Relaxed structures: P-3m1 SiTe2(0001) on Pm-3n Nb3Te(111)

4 cells of SiTe2(0001) on 1 of Nb3Te(111), with [2-1-10] along [10-1]; the film is strained by −1.9% and −1.9% in the plane and +2.0% along its normal. The learned potential PET-MAD placed the film on the substrate, for up to three pairs of terminations. DFT then relaxed up to 6 Å on each side of the interface, with the rest of the substrate held and the rest of the film rigid, and the same atoms of each slab alone.

The interface (24 Nb, 8 Si and 24 Te atoms), relaxed in r2SCAN+rVV10:
56
Lattice="7.4296 0 0 -3.7148 6.4342 0 0 0 38.4" pbc="T T F"
Te -0.001 4.287 7.151
Nb 1.694 0.08 8.064
Nb 6.518 1.431 8.065
Nb 2.938 4.935 8.062
Te 3.716 2.148 8.535
Nb 0.879 2.606 9.448
Nb -1.897 4.378 9.446
Nb 1.025 5.892 9.443
Te 0.001 0.001 10.344
Nb 2.788 0.557 10.908
Nb 5.558 2.137 10.908
Nb 2.803 3.744 10.909
Te 0.001 4.291 11.694
Nb 5.556 0.005 12.466
Nb 0.94 1.623 12.466
Nb 4.649 4.81 12.467
Te 3.715 2.145 13.214
Nb -0.922 2.697 13.984
Nb 1.842 4.288 13.982
Nb -0.919 5.886 13.985
Te 7.428 0.001 14.71
Nb 4.676 0.518 15.49
Nb 1.827 2.127 15.489
Nb 4.643 3.791 15.489
Te -0.002 4.289 16.301
Nb -0.82 1.579 17.013
Nb 2.757 4.933 17.012
Nb -1.94 6.356 17.013
Te 3.711 2.145 17.572
Nb 1.075 2.735 18.603
Nb -1.886 4.136 18.602
Nb 0.807 5.989 18.605
Te 2.016 0.392 19.85
Te 6.08 1.547 19.844
Te 3.048 4.494 19.853
Te -0.004 4.285 20.767
Si 3.697 2.142 22.96
Si 0.004 1.993 23.116
Si -2.019 5.416 23.115
Si 1.959 5.454 23.114
Te 3.674 0.006 24.515
Te 1.86 3.229 24.515
Te 5.557 3.191 24.515
Te 3.696 6.433 24.864
Te 1.847 1.066 28.17
Te 5.561 1.066 28.17
Te -0.011 4.283 28.17
Te 3.704 4.283 28.17
Si -0.005 2.14 29.82
Si 3.709 2.14 29.82
Si -1.863 5.357 29.82
Si 1.852 5.357 29.82
Te 1.854 3.21 31.454
Te 5.568 3.21 31.454
Te -0.004 6.427 31.454
Te 3.711 6.427 31.454

The strained slab of P-3m1 SiTe2(0001) alone (8 Si and 16 Te atoms), relaxed in r2SCAN+rVV10:
24
Lattice="7.4296 0 0 -3.7148 6.4342 0 0 0 23.04" pbc="T T F"
Te 1.823 1.081 6.471
Te 5.537 1.081 6.471
Te -0.035 4.298 6.471
Te 3.68 4.298 6.471
Si -0.021 2.145 8.093
Si 3.694 2.145 8.093
Si -1.878 5.362 8.093
Si 1.837 5.362 8.093
Te 1.855 3.207 9.715
Te 5.569 3.207 9.715
Te -0.003 6.424 9.715
Te 3.712 6.424 9.715
Te 1.841 1.068 13.211
Te 5.555 1.068 13.211
Te -0.017 4.285 13.211
Te 3.698 4.285 13.211
Si -0.011 2.143 14.861
Si 3.703 2.143 14.861
Si -1.869 5.36 14.861
Si 1.846 5.36 14.861
Te 1.848 3.212 16.495
Te 5.562 3.212 16.495
Te -0.01 6.43 16.495
Te 3.705 6.43 16.495
